Relaxed structures from a DFT study of the reaction H* + H* → H2(g) (recombinative desorption) at the two atoms of one dimer (Si-H and Si-H) on H-covered Si(001)-2×1, calculated in a cell of four dimers

They can include metastable forms and reference structures, such as a clean host or a free molecule. Learned potentials proposed many of the starting structures, and made any amorphous part.

A slab (H24Si56), relaxed in r2SCAN+rVV10 with the first 32 atoms held:
80
Lattice="10.8716 0 0 0 10.8716 0 0 0 25" pbc="T T F"
H 1.917 0.801 6
H 7.353 0.801 6
H 0.801 1.917 6
H 6.237 1.917 6
H 4.635 3.519 6
H 10.07 3.519 6
H 3.519 4.635 6
H 8.955 4.635 6
H 1.917 6.237 6
H 7.353 6.237 6
H 0.801 7.353 6
H 6.237 7.353 6
H 4.635 8.955 6
H 10.07 8.955 6
H 3.519 10.07 6
H 8.955 10.07 6
Si 2.718 0 6.968
Si 8.154 0 6.968
Si 0 2.718 6.968
Si 5.436 2.718 6.968
Si 2.718 5.436 6.968
Si 8.154 5.436 6.968
Si 0 8.154 6.968
Si 5.436 8.154 6.968
Si 4.077 1.359 8.327
Si 9.513 1.359 8.327
Si 1.359 4.077 8.327
Si 6.795 4.077 8.327
Si 4.077 6.795 8.327
Si 9.513 6.795 8.327
Si 1.359 9.513 8.327
Si 6.795 9.513 8.327
Si 5.46 0.023 9.683
Si 2.741 2.741 9.684
Si 8.13 2.694 9.683
Si 5.413 5.413 9.683
Si 0.024 5.459 9.683
Si 2.693 8.13 9.683
Si 8.177 8.177 9.683
Si 10.848 10.849 9.684
Si 1.357 1.36 10.957
Si 9.513 4.078 10.957
Si 6.794 6.796 10.957
Si 4.076 9.513 10.956
Si 6.795 1.359 11.125
Si 4.076 4.078 11.123
Si 1.358 6.794 11.124
Si 9.514 9.513 11.124
Si 2.717 0.001 12.272
Si 0 2.718 12.272
Si 8.155 5.437 12.272
Si 5.435 8.154 12.271
Si 8.154 -0.001 12.525
Si 5.435 2.72 12.524
Si 2.717 5.437 12.526
Si 0 8.154 12.525
Si 4.001 1.283 13.766
Si 9.589 1.436 13.765
Si 1.281 4.001 13.766
Si 6.871 4.155 13.764
Si 9.436 6.72 13.764
Si 4.152 6.873 13.765
Si 6.715 9.435 13.764
Si 1.435 9.592 13.765
Si 0.508 0.509 14.985
Si 2.211 2.212 14.985
Si 8.66 3.226 14.984
Si 10.363 4.928 14.985
Si 5.943 5.945 14.983
Si 7.646 7.648 14.984
Si 3.225 8.662 14.985
Si 4.927 10.366 14.986
H 0.127 0.131 16.378
H 2.586 2.59 16.38
H 8.281 2.851 16.379
H 10.741 5.307 16.378
H 5.565 5.567 16.377
H 8.02 8.025 16.379
H 2.847 8.283 16.379
H 5.309 10.745 16.378
